Relaxed surfaces of NiPAs (P213)

Miller indices refer to the conventional cell with roughly a = 5.6 Å. A slab's termination, or an adsorbate's site, needn't be the most stable one. Unless it was free, the lattice is the bulk crystal's, which may come from another functional.

A (100) slab (8 As, 8 Ni and 8 P atoms), relaxed in r2SCAN:
24
Lattice="5.5956 0 0 0 5.5956 0 0 0 23.7068" pbc="T T F"
As 1.982 0.965 7.161
P 0.768 3.796 7.401
Ni 5.523 0.106 7.806
Ni 2.714 2.984 7.954
P 3.45 5.06 8.227
As 4.879 2.238 8.272
P 2.091 1.901 9.82
As 0.714 4.704 9.847
Ni 2.87 5.483 10.418
Ni 0.023 2.555 10.544
P 4.919 0.483 11.093
As 3.451 3.289 11.076
As 2.145 0.491 12.631
P 0.676 3.281 12.614
Ni 5.572 5.353 13.163
Ni 2.726 2.685 13.289
As 4.881 1.906 13.86
P 3.505 4.699 13.887
As 0.717 5.036 15.434
P 2.146 2.263 15.48
Ni 2.882 0.186 15.753
Ni 0.072 2.903 15.901
P 4.828 0.998 16.306
As 3.614 3.763 16.546

A (100) slab with Cl added as an adsorbate (8 As, 1 Cl, 8 Ni and 8 P atoms), relaxed in r2SCAN with the first 16 atoms held:
25
Lattice="5.5956 0 0 0 5.5956 0 0 0 23.7068" pbc="T T F"
As 1.982 0.965 5.911
P 0.768 3.796 6.151
Ni 5.523 0.106 6.556
Ni 2.714 2.984 6.704
As 4.879 2.238 7.022
P 3.45 5.06 6.977
P 2.091 1.901 8.57
As 0.714 4.704 8.597
Ni 2.87 5.483 9.168
Ni 0.023 2.555 9.294
P 4.919 0.483 9.843
As 3.451 3.289 9.826
As 2.145 0.491 11.381
P 0.676 3.281 11.364
Ni 5.572 5.353 11.913
Ni 2.726 2.685 12.039
As 4.896 1.928 12.573
P 3.498 4.7 12.631
P 2.174 2.086 14.239
As 0.737 4.861 14.18
Ni 2.917 0.007 14.597
Ni 0.062 2.703 14.667
P 4.9 0.761 15.238
As 3.611 3.553 15.364
Cl 5.26 0.538 17.272

A (100) slab with Cl added as an adsorbate (8 As, 1 Cl, 8 Ni and 8 P atoms), relaxed in r2SCAN with the first 16 atoms held:
25
Lattice="5.5956 0 0 0 5.5956 0 0 0 23.7068" pbc="T T F"
As 1.982 0.965 5.911
P 0.768 3.796 6.151
Ni 5.523 0.106 6.556
Ni 2.714 2.984 6.704
As 4.879 2.238 7.022
P 3.45 5.06 6.977
P 2.091 1.901 8.57
As 0.714 4.704 8.597
Ni 2.87 5.483 9.168
Ni 0.023 2.555 9.294
P 4.919 0.483 9.843
As 3.451 3.289 9.826
As 2.145 0.491 11.381
P 0.676 3.281 11.364
Ni 5.572 5.353 11.913
Ni 2.726 2.685 12.039
As 4.898 1.903 12.61
P 3.509 4.718 12.59
P 2.089 2.083 14.198
As 0.672 4.885 14.221
Ni 2.853 0.039 14.571
Ni 0.024 2.712 14.701
P 4.797 0.802 15.205
As 3.534 3.563 15.298
Cl 3.085 3.336 17.44

A (100) slab with OH added as an adsorbate (8 As, 1 H, 8 Ni, 1 O and 8 P atoms), relaxed in r2SCAN with the first 16 atoms held:
26
Lattice="5.5956 0 0 0 5.5956 0 0 0 23.7068" pbc="T T F"
As 1.982 0.965 5.911
P 0.768 3.796 6.151
Ni 5.523 0.106 6.556
Ni 2.714 2.984 6.704
As 4.879 2.238 7.022
P 3.45 5.06 6.977
P 2.091 1.901 8.57
As 0.714 4.704 8.597
Ni 2.87 5.483 9.168
Ni 0.023 2.555 9.294
P 4.919 0.483 9.843
As 3.451 3.289 9.826
As 2.145 0.491 11.381
P 0.676 3.281 11.364
Ni 5.572 5.353 11.913
Ni 2.726 2.685 12.039
As 4.899 1.927 12.572
P 3.498 4.699 12.625
As 0.731 4.871 14.178
P 2.171 2.09 14.252
Ni 2.918 0.014 14.573
Ni 0.063 2.703 14.664
P 4.885 0.771 15.256
As 3.623 3.567 15.349
O 5.082 0.626 16.875
H 4.611 5.45 17.223

A (100) slab (8 As, 8 Ni and 8 P atoms), relaxed in HSE06+D4 with the first 16 atoms held:
24
Lattice="5.5956 0 0 0 5.5956 0 0 0 23.7068" pbc="T T F"
As 1.982 0.965 5.911
P 0.768 3.796 6.151
Ni 5.523 0.106 6.556
Ni 2.714 2.984 6.704
As 4.879 2.238 7.022
P 3.45 5.06 6.977
P 2.091 1.901 8.57
As 0.714 4.704 8.597
Ni 2.87 5.483 9.168
Ni 0.023 2.555 9.294
P 4.919 0.483 9.843
As 3.451 3.289 9.826
As 2.145 0.491 11.381
P 0.676 3.281 11.364
Ni 5.572 5.353 11.913
Ni 2.726 2.685 12.039
As 4.842 1.874 12.514
P 3.544 4.675 12.607
As 0.763 5.21 14.128
P 2.134 2.425 14.202
Ni 2.879 0.397 14.414
Ni 0.116 3.126 14.624
P 4.849 1.209 14.836
As 3.647 3.964 15.102

A (100) slab with Cl added as an adsorbate (8 As, 1 Cl, 8 Ni and 8 P atoms), relaxed in HSE06+D4 with the first 16 atoms held:
25
Lattice="5.5956 0 0 0 5.5956 0 0 0 23.7068" pbc="T T F"
As 1.982 0.965 5.911
P 0.768 3.796 6.151
Ni 5.523 0.106 6.556
Ni 2.714 2.984 6.704
As 4.879 2.238 7.022
P 3.45 5.06 6.977
P 2.091 1.901 8.57
As 0.714 4.704 8.597
Ni 2.87 5.483 9.168
Ni 0.023 2.555 9.294
P 4.919 0.483 9.843
As 3.451 3.289 9.826
As 2.145 0.491 11.381
P 0.676 3.281 11.364
Ni 5.572 5.353 11.913
Ni 2.726 2.685 12.039
As 4.875 1.911 12.499
P 3.525 4.678 12.603
As 0.715 4.971 14.137
P 2.101 2.189 14.172
Ni 2.854 0.156 14.502
Ni 0.028 2.824 14.564
P 4.835 0.89 15.085
As 3.581 3.705 15.13
Cl 5.123 0.734 17.126

A (100) slab with OH added as an adsorbate (8 As, 1 H, 8 Ni, 1 O and 8 P atoms), relaxed in HSE06+D4 with the first 16 atoms held:
26
Lattice="5.5956 0 0 0 5.5956 0 0 0 23.7068" pbc="T T F"
As 1.982 0.965 5.911
P 0.768 3.796 6.151
Ni 5.523 0.106 6.556
Ni 2.714 2.984 6.704
As 4.879 2.238 7.022
P 3.45 5.06 6.977
P 2.091 1.901 8.57
As 0.714 4.704 8.597
Ni 2.87 5.483 9.168
Ni 0.023 2.555 9.294
P 4.919 0.483 9.843
As 3.451 3.289 9.826
As 2.145 0.491 11.381
P 0.676 3.281 11.364
Ni 5.572 5.353 11.913
Ni 2.726 2.685 12.039
As 4.88 1.911 12.505
P 3.524 4.68 12.595
As 0.717 4.956 14.128
P 2.117 2.172 14.185
Ni 2.873 0.131 14.483
Ni 0.042 2.799 14.57
P 4.843 0.868 15.122
As 3.605 3.684 15.143
O 4.997 0.763 16.743
H 4.482 0.027 17.096
